Relaxed crystal structures

Ag2HgSiSe3S (Cm), relaxed in r2SCAN:
{"group": "Cm", "cell": {"a": 8.241, "b": 8.172, "c": 7.156, "beta": 124.56}, "sites": [["Ag", "4b", 0, 0.2253, 0], ["Hg", "2a", 0.5621, 0, 0.5014], ["Si", "2a", 1.0257, 0, 0.4785], ["Se", "2a", 0.6869, 0, 0.2312], ["Se", "4b", 0.1212, 0.2191, 0.7211], ["S", "2a", 0.1465, 0, 0.2856]]}

AgHgS (C2/m), relaxed in r2SCAN:
{"group": "C2/m", "cell": {"a": 6.223, "b": 6.34, "c": 7.737, "beta": 107.87}, "sites": [["Ag", "4e", 0.25, 0.25, 0], ["Hg", "4i", 0.1363, 0, 0.4023], ["S", "4i", 0.4096, 0, 0.2353]]}

Ag2HgSiSe4 (Pmn21), relaxed in r2SCAN:
{"group": "Pmn2_1", "cell": {"a": 8.103, "b": 7.334, "c": 6.946}, "sites": [["Ag", "4b", 0.259, 0.3215, 0.995], ["Hg", "2a", 0, 0.8647, 0.9694], ["Si", "2a", 0, 0.1751, 0.4737], ["Se", "4b", 0.2279, 0.3333, 0.3696], ["Se", "2a", 0, 0.1885, 0.8031], ["Se", "2a", 0, 0.8845, 0.3597]]}

Ag2HgSe2 (C2/m), relaxed in r2SCAN:
{"group": "C2/m", "cell": {"a": 6.475, "b": 6, "c": 6.751, "beta": 98.08}, "sites": [["Ag", "4e", 0.25, 0.25, 0], ["Hg", "2c", 0, 0, 0.5], ["Se", "4i", 0.3412, 0, 0.724]]}

Ag2HgSe2 (P21/c), relaxed in r2SCAN:
{"group": "P2_1/c", "cell": {"a": 4.263, "b": 8.229, "c": 6.9, "beta": 108.05}, "sites": [["Ag", "4e", 0.3817, 0.3526, 1.0859], ["Hg", "2a", 0, 0, 0], ["Se", "4e", 0.8015, 0.1302, 0.2703]]}

Ag4SiSe4 (I-4), relaxed in r2SCAN:
{"group": "I-4", "cell": {"a": 6.848, "c": 8.62}, "sites": [["Ag", "8g", 0.4722, 0.2162, -0.0702], ["Si", "2a", 0, 0, 0], ["Se", "8g", 0.2187, 0.1632, 0.1543]]}
